Relaxed structures from a DFT study of N on C's site at the Si core of the basal 90° Shockley partial in SiC (P63mc)

They can include metastable forms and reference structures, such as a clean host or a free molecule. Learned potentials proposed many of the starting structures, and made any amorphous part.

The defect in the dipole's cell (C447NSi448, charge +1), relaxed in r2SCAN:
896
Lattice="19.5527 -20.1928 -1.5565 17.7566 20.1928 1.5522 0 0 12.3107" pbc="T T T"
Si 8.974 -2.386 -0.185
C 8.889 -5.505 -0.063
C 17.575 -17.965 -0.013
Si 19.372 -17.34 -0.009
C 19.454 -15.449 -0.01
Si 15.941 -14.793 -0.012
Si 21.244 -14.822 -0.011
C 15.97 -12.906 -0.011
C 21.283 -12.921 -0.013
Si 14.206 -12.274 -0.012
Si 19.512 -12.287 -0.012
Si 24.853 -12.309 -0.02
C 14.204 -10.403 -0.012
C 19.52 -10.396 -0.011
C 24.865 -10.397 -0.014
Si 12.429 -9.79 -0.014
Si 17.742 -9.764 -0.011
Si 23.084 -9.755 -0.012
Si 28.433 -9.762 -0.016
C 12.411 -7.917 -0.019
C 17.72 -7.873 -0.01
C 23.076 -7.844 -0.009
C 28.442 -7.829 -0.009
Si 8.883 -7.353 -0.035
Si 14.17 -7.282 -0.012
Si 19.489 -7.24 -0.009
Si 24.857 -7.199 -0.009
Si 30.234 -7.208 -0.018
C 14.129 -5.406 -0.009
C 19.436 -5.35 -0.008
C 24.83 -5.285 -0.003
C 30.26 -5.285 -0.022
Si 10.644 -4.887 -0.019
Si 5.409 -4.812 -0.021
Si 15.873 -4.748 -0.007
Si 21.2 -4.706 -0.009
Si 32.082 -4.693 -0.015
Si 26.617 -4.62 0.029
C 10.652 -3.056 -0.009
C 5.489 -2.926 -0.019
C 15.773 -2.857 0.001
C 21.086 -2.811 -0.011
C 32.164 -2.785 -0.02
Si 13.988 -2.254 0.003
Si 3.79 -2.238 0.01
Si 19.264 -2.197 -0.005
Si 24.638 -2.115 0.013
Si 30.38 -2.115 -0.038
C 13.784 -0.366 0.027
C 19.056 -0.312 -0.003
C 36 -0.303 -0.002
C 26.567 -2.683 0.091
C 4.052 -0.345 0.071
Si 5.932 0.244 0.122
Si 11.99 0.229 0.071
Si 27.176 0.533 0.371
Si 9.405 0.204 1.201
C 8.071 -3.028 1.362
Si 25.08 0.531 1.409
C 8.967 2.096 1.413
C 20.229 -17.98 1.533
C 22.119 -15.465 1.529
C 16.803 -15.435 1.527
Si 23.92 -14.85 1.521
Si 18.585 -14.807 1.527
C 13.326 -12.885 1.528
C 18.622 -12.913 1.527
C 23.953 -12.938 1.521
Si 16.857 -12.28 1.527
Si 22.179 -12.294 1.525
C 11.549 -10.412 1.526
C 16.859 -10.398 1.527
C 22.191 -10.394 1.527
C 27.54 -10.407 1.522
Si 9.772 -9.807 1.524
Si 15.084 -9.775 1.527
Si 20.408 -9.761 1.528
Si 25.76 -9.754 1.525
C 9.765 -7.944 1.511
C 15.063 -7.894 1.526
C 20.391 -7.861 1.529
C 25.763 -7.829 1.529
Si 11.529 -7.325 1.526
Si 16.824 -7.256 1.529
Si 22.167 -7.225 1.529
Si 27.549 -7.189 1.534
C 6.256 -5.456 1.515
C 11.509 -5.464 1.529
C 16.772 -5.371 1.532
C 22.119 -5.33 1.531
C 27.559 -5.262 1.546
Si 8.029 -4.877 1.457
Si 13.241 -4.786 1.529
Si 18.526 -4.726 1.532
Si 23.89 -4.676 1.533
Si 29.385 -4.661 1.531
C 2.887 -2.87 1.541
C 13.167 -2.896 1.541
C 18.412 -2.833 1.534
C 23.775 -2.781 1.536
C 29.46 -2.746 1.533
Si 6.372 -2.358 1.526
Si 11.395 -2.311 1.526
Si 16.609 -2.216 1.541
Si 21.935 -2.175 1.533
Si 33.117 -2.178 1.518
C 21.694 -0.293 1.531
C 33.331 -0.281 1.508
Si 19.892 0.329 1.54
Si 35.16 0.341 1.527
Si 29.916 0.4 1.509
C 14.382 2.179 1.55
C 19.726 2.221 1.542
Si 5.182 2.797 1.544
Si 10.752 2.758 1.515
Si 16.153 2.822 1.545
Si 21.468 2.866 1.54
Si 31.864 2.898 1.539
C 5.248 4.698 1.535
C 10.688 4.661 1.53
C 16.068 4.713 1.542
C 21.397 4.749 1.545
C 31.921 4.776 1.544
Si 7.057 5.308 1.508
Si 12.469 5.316 1.539
Si 17.838 5.356 1.542
Si 28.426 5.457 1.549
C 7.077 7.231 1.526
C 12.444 7.228 1.54
C 17.798 7.251 1.543
C 23.119 7.282 1.547
C 28.427 7.319 1.543
Si 10.655 7.854 1.537
Si 16.013 7.87 1.543
Si 21.341 7.887 1.544
Si 26.651 7.915 1.548
C 10.658 9.774 1.541
C 16.007 9.766 1.543
C 21.329 9.765 1.542
C 26.644 9.775 1.538
Si 14.23 10.402 1.544
Si 19.558 10.396 1.543
Si 24.867 10.383 1.54
C 24.866 12.25 1.535
C 14.251 12.312 1.547
C 19.572 12.287 1.544
Si 16.041 12.929 1.546
Si 21.348 12.898 1.542
C 16.095 14.826 1.549
C 21.389 14.781 1.543
Si 17.893 15.449 1.549
Si 27.652 -2.1 1.606
C 11.155 -0.421 1.592
C 1.341 -0.316 1.551
C 16.392 -0.331 1.558
Si 3.152 0.303 1.567
Si 14.569 0.285 1.583
C 3.352 2.195 1.551
C 30.092 2.269 1.571
C 24.915 2.382 1.552
Si 26.663 2.991 1.603
C 26.667 4.843 1.575
Si 23.146 5.404 1.551
C 18.002 17.347 1.556
Si 16.256 17.993 1.55
C 28.178 -0.246 1.746
C 6.744 -0.522 1.758
C 8.276 -0.526 2.471
Si 8.808 -2.357 2.905
Si 8.883 -7.34 3.045
C 8.878 -5.48 3.02
Si 10.617 -4.831 3.049
Si 24.676 -2.12 3.045
C 24.412 -0.238 3.004
N 30.821 -0.232 3.01
Si 7.942 2.72 2.971
C 7.954 4.643 3.026
C 17.571 -17.964 3.065
Si 19.368 -17.339 3.069
C 19.451 -15.448 3.067
Si 15.951 -14.78 3.068
Si 21.242 -14.821 3.066
C 15.976 -12.898 3.067
C 21.282 -12.92 3.064
Si 14.209 -12.276 3.068
Si 19.511 -12.287 3.066
Si 24.855 -12.311 3.058
C 14.206 -10.405 3.067
C 19.52 -10.396 3.067
C 24.867 -10.397 3.063
Si 12.432 -9.795 3.064
Si 17.741 -9.766 3.067
Si 23.084 -9.756 3.066
Si 28.433 -9.761 3.064
C 12.418 -7.927 3.059
C 17.719 -7.874 3.068
C 23.077 -7.844 3.068
C 28.442 -7.828 3.073
Si 14.173 -7.283 3.063
Si 19.488 -7.241 3.068
Si 24.858 -7.2 3.068
Si 30.235 -7.21 3.075
C 14.133 -5.407 3.064
C 19.434 -5.352 3.071
C 24.833 -5.287 3.069
C 30.262 -5.284 3.082
Si 5.41 -4.818 3.065
Si 15.873 -4.746 3.071
Si 21.198 -4.708 3.07
Si 32.084 -4.696 3.073
Si 26.619 -4.621 3.075
C 5.495 -2.94 3.072
C 10.574 -2.937 3.056
C 15.77 -2.853 3.078
C 21.079 -2.816 3.071
C 32.17 -2.776 3.077
C 26.572 -2.685 3.078
Si 3.785 -2.248 3.08
Si 13.979 -2.247 3.085
Si 19.261 -2.199 3.074
Si 30.403 -2.147 3.069
C 13.699 -0.365 3.14
C 3.971 -0.349 3.11
C 19.046 -0.315 3.073
C 35.994 -0.301 3.075
Si 5.766 0.241 3.146
Si 0.504 0.323 3.093
Si 17.246 0.312 3.086
Si 22.551 0.361 3.05
Si 32.576 0.372 3.05
C 6.067 2.132 3.067
C 11.662 2.121 3.086
C 17.07 2.205 3.082
C 22.356 2.247 3.081
C 32.699 2.247 3.077
Si 2.489 2.832 3.092
Si 13.453 2.783 3.089
Si 18.824 2.844 3.079
Si 24.07 2.93 3.101
Si 34.489 2.872 3.077
Si 29.276 3.001 3.095
C 13.377 4.682 3.08
C 18.741 4.731 3.081
C 24.032 4.799 3.101
C 29.302 4.846 3.083
Si 9.759 5.279 3.064
Si 15.157 5.336 3.082
Si 20.5 5.374 3.083
Si 25.782 5.445 3.108
Si 31.071 5.437 3.082
C 9.758 7.21 3.074
C 15.122 7.24 3.082
C 20.463 7.262 3.083
C 25.77 7.309 3.091
Si 7.978 7.863 3.069
Si 13.333 7.86 3.081
Si 18.683 7.878 3.082
Si 23.993 7.904 3.086
Si 29.31 7.919 3.082
C 13.332 9.769 3.083
C 18.672 9.766 3.082
C 23.984 9.769 3.08
Si 11.553 10.418 3.081
Si 16.899 10.399 3.082
Si 22.211 10.39 3.081
C 11.568 12.346 3.084
C 16.919 12.299 3.084
C 22.217 12.27 3.08
Si 18.701 12.918 3.084
Si 23.991 12.868 3.073
Si 13.367 12.951 3.084
C 18.753 14.809 3.086
C 13.41 14.859 3.087
Si 20.54 15.427 3.084
Si 15.223 15.466 3.087
C 15.323 17.369 3.089
Si 18.911 17.979 3.094
Si 11.82 0.22 3.187
C 27.533 2.371 3.151
Si 27.872 0.562 3.436
Si 8.339 0.214 4.293
C 8.057 -3.007 4.495
Si 29.957 0.54 4.482
C 8.795 2.082 4.502
C 20.228 -17.978 4.606
Si 22.038 -17.358 4.61
C 22.118 -15.463 4.603
C 16.804 -15.434 4.606
Si 18.586 -14.807 4.607
Si 23.92 -14.848 4.596
C 13.323 -12.891 4.607
C 18.623 -12.913 4.606
C 23.953 -12.937 4.596
Si 16.857 -12.28 4.607
Si 22.179 -12.294 4.602
C 11.55 -10.412 4.603
C 16.859 -10.398 4.606
C 22.191 -10.393 4.604
C 27.539 -10.408 4.599
Si 9.773 -9.809 4.599
Si 15.084 -9.774 4.605
Si 20.409 -9.76 4.605
Si 25.76 -9.753 4.603
C 9.766 -7.946 4.584
C 15.062 -7.891 4.604
C 20.393 -7.86 4.607
C 25.762 -7.827 4.607
Si 11.528 -7.323 4.589
Si 16.823 -7.255 4.606
Si 22.169 -7.223 4.607
Si 27.544 -7.18 4.613
C 6.257 -5.463 4.597
C 11.507 -5.459 4.582
C 16.771 -5.371 4.609
C 22.125 -5.325 4.608
C 27.536 -5.237 4.625
Si 8.021 -4.868 4.556
Si 13.247 -4.798 4.603
Si 18.525 -4.726 4.61
Si 23.902 -4.669 4.607
Si 29.339 -4.611 4.607
C 2.889 -2.865 4.621
C 13.181 -2.918 4.613
C 18.411 -2.833 4.613
C 23.809 -2.766 4.599
C 29.344 -2.606 4.598
Si 11.414 -2.364 4.626
Si 6.376 -2.299 4.608
Si 16.61 -2.216 4.617
Si 21.946 -2.173 4.603
Si 33.128 -2.177 4.616
C 1.356 -0.317 4.64
C 16.405 -0.331 4.624
C 21.694 -0.293 4.581
C 33.334 -0.282 4.598
Si 14.595 0.287 4.64
Si 19.89 0.328 4.602
Si 35.158 0.342 4.613
Si 25.117 0.39 4.601
C 3.366 2.189 4.634
C 14.398 2.181 4.623
C 19.721 2.22 4.617
C 24.96 2.285 4.633
C 30.149 2.374 4.615
Si 10.683 2.685 4.598
Si 5.203 2.783 4.627
Si 16.161 2.825 4.621
Si 21.461 2.866 4.618
Si 31.896 2.941 4.624
C 10.655 4.621 4.61
C 5.255 4.688 4.615
C 16.072 4.715 4.62
C 21.394 4.751 4.621
C 26.664 4.831 4.649
C 31.941 4.806 4.619
Si 7.064 5.295 4.588
Si 12.452 5.296 4.616
Si 17.84 5.357 4.62
Si 23.14 5.417 4.627
Si 28.425 5.447 4.632
C 7.08 7.223 4.604
C 12.435 7.217 4.618
C 17.799 7.252 4.621
C 23.115 7.29 4.624
C 28.427 7.313 4.623
Si 10.653 7.854 4.614
Si 16.014 7.871 4.62
Si 21.339 7.89 4.622
Si 26.651 7.914 4.627
C 10.658 9.775 4.618
C 16.007 9.767 4.621
C 21.328 9.767 4.62
C 26.644 9.773 4.616
Si 14.23 10.405 4.62
Si 19.557 10.396 4.621
Si 24.868 10.384 4.617
C 14.251 12.315 4.622
C 19.571 12.287 4.622
C 24.867 12.254 4.612
Si 16.042 12.93 4.623
Si 21.347 12.898 4.62
C 16.095 14.828 4.625
C 21.388 14.779 4.621
Si 17.893 15.451 4.626
C 18.001 17.351 4.632
Si 16.253 17.995 4.629
Si 27.371 -2.059 4.673
C 6.593 -0.402 4.688
Si 3.18 0.298 4.667
Si 26.668 2.974 4.679
C 11.024 -0.534 4.836
C 26.904 -0.227 4.797
C 9.482 -0.554 5.513
Si 8.974 -2.386 5.97
C 17.579 -17.965 6.142
Si 19.373 -17.34 6.147
C 19.455 -15.448 6.145
Si 15.941 -14.793 6.145
Si 21.245 -14.822 6.144
C 15.97 -12.905 6.144
C 21.283 -12.92 6.142
Si 14.207 -12.274 6.144
Si 19.513 -12.286 6.144
Si 24.853 -12.309 6.135
C 14.204 -10.402 6.143
C 19.521 -10.395 6.144
C 24.865 -10.397 6.141
Si 12.429 -9.79 6.142
Si 17.742 -9.764 6.144
Si 23.084 -9.755 6.143
Si 28.433 -9.761 6.139
C 12.411 -7.917 6.137
C 17.72 -7.873 6.145
C 23.076 -7.844 6.146
C 28.442 -7.829 6.146
Si 8.883 -7.353 6.12
Si 14.17 -7.282 6.143
Si 19.489 -7.24 6.146
Si 24.857 -7.198 6.147
Si 30.234 -7.207 6.138
C 8.889 -5.505 6.092
C 14.129 -5.406 6.146
C 19.436 -5.35 6.148
C 30.26 -5.283 6.132
Si 10.644 -4.887 6.136
Si 5.409 -4.813 6.134
Si 15.873 -4.748 6.149
Si 21.2 -4.706 6.147
Si 32.082 -4.691 6.145
C 10.652 -3.056 6.146
C 5.489 -2.926 6.136
C 21.086 -2.811 6.145
C 32.163 -2.783 6.14
Si 30.38 -2.113 6.131
C 24.237 -0.261 6.104
C 36.001 -0.303 6.146
C 30.645 -0.219 6.06
Si 22.489 0.351 6.129
Si 32.499 0.379 6.131
C 11.689 2.122 6.142
Si 7.953 2.723 6.09
C 7.957 4.646 6.125
Si 9.759 5.283 6.144
Si 7.978 7.863 6.146
C 24.83 -5.285 6.152
Si 26.617 -4.618 6.187
C 15.773 -2.857 6.156
C 26.566 -2.682 6.246
Si 13.988 -2.254 6.158
Si 3.79 -2.238 6.166
Si 19.264 -2.197 6.15
Si 24.637 -2.116 6.168
C 13.784 -0.366 6.183
C 4.053 -0.345 6.226
C 19.056 -0.312 6.153
Si 11.99 0.229 6.226
Si 0.498 0.324 6.165
Si 17.24 0.312 6.166
C 6.098 2.141 6.183
C 17.068 2.204 6.163
C 22.347 2.246 6.152
C 32.7 2.257 6.157
C 27.518 2.352 6.228
Si 13.465 2.795 6.153
Si 18.824 2.841 6.159
Si 24.064 2.935 6.156
Si 29.268 2.944 6.18
Si 34.485 2.872 6.16
C 13.382 4.689 6.155
C 18.741 4.729 6.16
C 24.029 4.802 6.159
C 29.297 4.813 6.166
Si 15.16 5.339 6.157
Si 20.5 5.373 6.161
Si 25.782 5.443 6.182
Si 31.065 5.426 6.161
C 9.759 7.212 6.152
C 15.124 7.241 6.158
C 20.463 7.262 6.161
C 25.77 7.308 6.167
Si 13.334 7.859 6.155
Si 18.683 7.878 6.16
Si 23.994 7.903 6.163
Si 29.311 7.92 6.16
C 13.334 9.767 6.157
C 18.672 9.766 6.16
C 23.984 9.769 6.157
Si 11.556 10.414 6.158
Si 16.899 10.399 6.16
Si 22.211 10.39 6.158
C 11.574 12.335 6.162
C 16.918 12.299 6.161
C 22.217 12.269 6.158
Si 13.369 12.949 6.162
Si 18.701 12.918 6.161
Si 23.991 12.865 6.153
C 18.753 14.81 6.163
C 13.415 14.856 6.164
Si 20.54 15.43 6.163
Si 15.226 15.466 6.165
C 15.33 17.368 6.167
Si 18.913 17.98 6.174
Si 5.932 0.244 6.278
Si 27.168 0.539 6.531
Si 9.405 0.204 7.357
C 8.071 -3.028 7.517
Si 8.029 -4.877 7.612
Si 25.076 0.535 7.561
C 8.967 2.096 7.568
C 20.231 -17.98 7.688
C 22.119 -15.465 7.684
C 16.807 -15.432 7.682
Si 23.921 -14.85 7.677
Si 18.586 -14.806 7.682
C 13.327 -12.884 7.684
C 18.623 -12.912 7.682
C 23.953 -12.938 7.676
Si 16.858 -12.279 7.682
Si 22.179 -12.294 7.68
C 11.549 -10.413 7.682
C 16.86 -10.398 7.682
C 22.191 -10.393 7.682
C 27.54 -10.407 7.677
Si 9.772 -9.808 7.679
Si 15.084 -9.775 7.682
Si 20.408 -9.761 7.683
Si 25.76 -9.755 7.68
C 9.765 -7.944 7.667
C 15.063 -7.893 7.681
C 20.391 -7.861 7.685
C 25.762 -7.831 7.685
Si 11.529 -7.325 7.681
Si 16.824 -7.256 7.684
Si 22.166 -7.225 7.685
Si 27.548 -7.189 7.69
C 6.256 -5.457 7.671
C 11.508 -5.464 7.684
C 16.772 -5.371 7.687
C 22.119 -5.33 7.687
C 27.557 -5.266 7.701
Si 13.241 -4.787 7.685
Si 18.526 -4.726 7.687
Si 23.891 -4.676 7.689
Si 29.382 -4.658 7.688
C 2.887 -2.87 7.696
C 13.167 -2.896 7.697
C 18.412 -2.833 7.69
C 23.776 -2.781 7.691
C 29.454 -2.758 7.685
Si 6.372 -2.358 7.681
Si 11.395 -2.311 7.681
Si 16.609 -2.216 7.697
Si 21.936 -2.175 7.688
Si 33.12 -2.175 7.684
C 11.154 -0.421 7.747
C 1.34 -0.316 7.705
C 16.392 -0.331 7.714
C 21.695 -0.292 7.686
C 33.358 -0.281 7.654
Si 3.151 0.303 7.722
Si 14.569 0.285 7.738
Si 19.893 0.329 7.696
Si 35.163 0.339 7.68
Si 29.924 0.396 7.677
C 3.352 2.195 7.706
C 14.382 2.179 7.705
C 19.726 2.221 7.697
C 30.087 2.284 7.713
C 24.913 2.385 7.707
Si 5.182 2.797 7.699
Si 10.752 2.758 7.67
Si 16.153 2.822 7.701
Si 21.468 2.866 7.696
Si 31.861 2.897 7.702
C 5.248 4.698 7.69
C 10.688 4.661 7.686
C 16.068 4.713 7.698
C 21.397 4.749 7.701
C 26.667 4.845 7.729
C 31.922 4.779 7.699
Si 7.057 5.308 7.663
Si 12.469 5.316 7.694
Si 17.838 5.356 7.698
Si 23.146 5.404 7.707
Si 28.427 5.456 7.704
C 7.077 7.231 7.681
C 12.444 7.228 7.695
C 17.798 7.251 7.698
C 23.119 7.282 7.703
C 28.428 7.318 7.698
Si 10.655 7.854 7.692
Si 16.013 7.87 7.698
Si 21.342 7.887 7.7
Si 26.651 7.915 7.704
C 10.658 9.775 7.696
C 16.007 9.766 7.699
C 21.329 9.765 7.698
C 26.644 9.774 7.694
Si 14.23 10.402 7.698
Si 19.558 10.396 7.698
Si 24.867 10.383 7.695
C 24.866 12.25 7.69
C 14.251 12.312 7.7
C 19.572 12.287 7.699
Si 16.041 12.929 7.701
Si 21.348 12.898 7.697
C 16.095 14.826 7.703
C 21.389 14.781 7.698
Si 17.893 15.449 7.704
C 18.002 17.347 7.709
Si 16.256 17.994 7.708
Si 27.659 -2.094 7.763
Si 26.662 2.992 7.759
C 6.743 -0.522 7.913
C 28.159 -0.24 7.892
C 8.276 -0.526 8.626
Si 8.807 -2.357 9.061
Si 7.942 2.719 9.127
C 17.574 -17.964 9.221
Si 19.369 -17.339 9.224
C 19.452 -15.448 9.222
Si 15.951 -14.779 9.222
Si 21.242 -14.821 9.221
C 15.977 -12.897 9.222
C 21.282 -12.92 9.22
Si 14.209 -12.276 9.223
Si 19.512 -12.286 9.221
Si 24.855 -12.311 9.213
C 14.207 -10.405 9.222
C 19.52 -10.395 9.222
C 24.867 -10.398 9.219
Si 12.432 -9.795 9.22
Si 17.741 -9.766 9.222
Si 23.084 -9.756 9.221
Si 28.433 -9.761 9.219
C 12.418 -7.927 9.215
C 17.719 -7.874 9.223
C 23.076 -7.844 9.223
C 28.442 -7.829 9.229
Si 8.883 -7.34 9.201
Si 14.173 -7.283 9.218
Si 19.488 -7.241 9.224
Si 24.858 -7.2 9.223
Si 30.234 -7.207 9.23
C 8.878 -5.48 9.175
C 14.133 -5.407 9.219
C 19.434 -5.352 9.226
C 24.832 -5.288 9.224
C 30.262 -5.287 9.238
Si 5.409 -4.818 9.22
Si 10.617 -4.831 9.204
Si 15.873 -4.746 9.226
Si 21.198 -4.708 9.226
Si 32.088 -4.699 9.228
Si 26.62 -4.622 9.23
C 5.495 -2.94 9.228
C 10.574 -2.937 9.211
C 15.77 -2.853 9.233
C 21.08 -2.815 9.226
C 32.183 -2.803 9.233
C 26.573 -2.688 9.233
Si 3.784 -2.248 9.235
Si 13.979 -2.247 9.241
Si 19.262 -2.199 9.229
Si 24.681 -2.12 9.2
Si 30.414 -2.115 9.223
C 19.047 -0.315 9.228
C 30.821 -0.251 9.168
C 35.998 -0.302 9.23
C 24.413 -0.238 9.157
Si 0.504 0.322 9.248
Si 17.246 0.312 9.241
Si 22.552 0.361 9.205
Si 32.564 0.363 9.206
C 6.067 2.132 9.222
C 11.662 2.121 9.241
C 17.071 2.205 9.237
C 22.356 2.246 9.237
C 32.712 2.255 9.232
Si 2.489 2.832 9.248
Si 13.453 2.783 9.245
Si 18.825 2.844 9.234
Si 34.488 2.874 9.232
Si 29.278 2.998 9.25
C 7.954 4.643 9.181
C 13.377 4.682 9.236
C 18.741 4.731 9.236
C 29.303 4.847 9.239
Si 9.759 5.279 9.22
Si 15.157 5.336 9.237
Si 20.5 5.374 9.238
Si 31.071 5.438 9.237
C 9.758 7.21 9.23
C 15.122 7.24 9.237
C 20.463 7.262 9.238
C 25.771 7.309 9.247
Si 7.978 7.863 9.224
Si 13.333 7.861 9.236
Si 18.683 7.878 9.237
Si 23.994 7.903 9.241
Si 29.311 7.918 9.238
C 13.332 9.769 9.237
C 18.672 9.766 9.237
C 23.984 9.769 9.235
Si 11.553 10.419 9.236
Si 16.899 10.399 9.237
Si 22.211 10.39 9.236
C 11.568 12.346 9.239
C 16.918 12.299 9.239
C 22.217 12.27 9.235
Si 13.367 12.95 9.239
Si 18.7 12.918 9.239
Si 23.991 12.868 9.229
C 18.753 14.808 9.241
C 13.411 14.852 9.239
Si 20.54 15.427 9.239
Si 15.223 15.466 9.242
C 15.327 17.366 9.243
Si 18.911 17.979 9.249
C 13.699 -0.365 9.295
C 3.969 -0.349 9.265
Si 5.765 0.241 9.301
Si 11.82 0.22 9.342
C 27.529 2.374 9.305
Si 24.07 2.93 9.257
C 24.032 4.8 9.257
Si 25.783 5.444 9.264
Si 27.875 0.563 9.599
Si 8.339 0.214 10.448
Si 29.969 0.539 10.627
C 9.766 -7.946 10.739
Si 11.528 -7.323 10.745
C 11.507 -5.459 10.737
Si 8.021 -4.868 10.711
C 8.057 -3.007 10.651
C 21.696 -0.293 10.737
C 8.795 2.082 10.658
Si 7.064 5.295 10.743
C 20.228 -17.978 10.763
Si 22.038 -17.358 10.766
C 22.118 -15.463 10.759
C 16.804 -15.434 10.761
Si 18.586 -14.807 10.762
Si 23.92 -14.848 10.752
C 13.323 -12.892 10.763
C 18.623 -12.913 10.761
C 23.953 -12.937 10.752
Si 16.857 -12.28 10.762
Si 22.179 -12.294 10.758
C 11.55 -10.412 10.759
C 16.859 -10.398 10.762
C 22.191 -10.394 10.76
C 27.539 -10.408 10.755
Si 9.773 -9.809 10.754
Si 15.084 -9.774 10.76
Si 20.409 -9.76 10.761
Si 25.76 -9.754 10.758
C 15.062 -7.891 10.76
C 20.393 -7.859 10.762
C 25.761 -7.829 10.763
Si 16.823 -7.255 10.762
Si 22.169 -7.223 10.762
Si 27.543 -7.18 10.767
C 6.257 -5.463 10.752
C 16.771 -5.371 10.764
C 22.126 -5.325 10.764
C 27.535 -5.243 10.78
Si 13.247 -4.798 10.759
Si 18.525 -4.726 10.765
Si 23.902 -4.669 10.762
Si 29.337 -4.608 10.762
C 2.889 -2.865 10.776
C 13.181 -2.918 10.768
C 18.411 -2.833 10.768
C 23.811 -2.765 10.755
C 29.338 -2.629 10.759
Si 11.414 -2.364 10.781
Si 6.376 -2.299 10.764
Si 16.61 -2.217 10.772
Si 21.948 -2.173 10.758
Si 33.131 -2.177 10.76
Si 27.379 -2.065 10.827
C 6.592 -0.402 10.843
C 1.354 -0.317 10.797
C 16.405 -0.331 10.779
C 33.359 -0.283 10.761
Si 3.179 0.298 10.823
Si 14.595 0.287 10.796
Si 19.891 0.328 10.758
Si 35.16 0.339 10.771
Si 25.118 0.388 10.756
C 3.366 2.189 10.79
C 14.398 2.181 10.778
C 19.721 2.22 10.772
C 24.96 2.284 10.789
C 30.145 2.386 10.779
Si 10.683 2.685 10.754
Si 5.202 2.783 10.783
Si 16.161 2.825 10.776
Si 21.462 2.866 10.773
Si 31.894 2.939 10.771
Si 26.669 2.972 10.832
C 10.655 4.621 10.765
C 5.255 4.688 10.77
C 16.072 4.715 10.775
C 21.394 4.75 10.777
C 26.665 4.83 10.806
C 31.942 4.807 10.774
Si 12.452 5.296 10.771
Si 17.84 5.357 10.775
Si 23.14 5.416 10.783
Si 28.427 5.444 10.788
C 7.08 7.223 10.759
C 12.436 7.217 10.773
C 17.8 7.252 10.776
C 23.115 7.289 10.78
C 28.428 7.311 10.78
Si 10.653 7.855 10.769
Si 16.014 7.87 10.775
Si 21.339 7.89 10.777
Si 26.652 7.913 10.783
C 10.658 9.775 10.773
C 16.007 9.767 10.776
C 21.328 9.767 10.775
C 26.644 9.772 10.772
Si 14.23 10.404 10.775
Si 19.557 10.396 10.776
Si 24.869 10.384 10.773
C 14.251 12.313 10.777
C 19.571 12.287 10.777
C 24.867 12.254 10.767
Si 16.041 12.929 10.778
Si 21.347 12.898 10.775
C 16.095 14.826 10.78
C 21.388 14.779 10.776
Si 17.893 15.45 10.781
C 18.003 17.35 10.787
Si 16.255 17.994 10.784
C 11.024 -0.534 10.991
C 26.897 -0.234 10.956
C 9.482 -0.554 11.668
C 30.651 -0.222 12.249
Si 7.953 2.723 12.246
C 24.239 -0.26 12.262
Si 0.497 0.324 12.324
Si 17.24 0.311 12.321
Si 22.49 0.352 12.286
Si 32.5 0.377 12.271
C 6.098 2.141 12.339
C 11.689 2.122 12.297
C 17.068 2.204 12.318
C 22.347 2.246 12.308
C 32.7 2.256 12.309
Si 13.465 2.795 12.308
Si 18.824 2.841 12.314
Si 24.065 2.934 12.311
Si 29.27 2.941 12.331
Si 34.485 2.872 12.311
C 7.957 4.646 12.281
C 13.382 4.689 12.311
C 18.741 4.729 12.315
C 24.029 4.801 12.315
C 29.297 4.811 12.329
Si 9.759 5.283 12.299
Si 15.16 5.339 12.312
Si 20.5 5.373 12.316
Si 25.782 5.442 12.337
Si 31.065 5.426 12.314
C 9.759 7.212 12.307
C 15.124 7.241 12.313
C 20.463 7.262 12.316
C 25.77 7.307 12.323
Si 7.978 7.863 12.301
Si 13.334 7.86 12.311
Si 18.683 7.878 12.315
Si 23.994 7.903 12.319
Si 29.311 7.92 12.316
C 13.334 9.767 12.313
C 18.672 9.766 12.315
C 23.984 9.769 12.313
Si 11.555 10.414 12.313
Si 16.899 10.399 12.315
Si 22.211 10.39 12.314
C 11.574 12.334 12.317
C 16.918 12.299 12.317
C 22.217 12.269 12.313
Si 13.369 12.947 12.318
Si 18.7 12.918 12.317
Si 23.991 12.865 12.308
C 13.417 14.848 12.321
C 18.753 14.81 12.319
Si 20.54 15.43 12.318
Si 15.226 15.464 12.32
C 15.334 17.364 12.323
Si 18.913 17.98 12.33
C 27.519 2.348 12.386
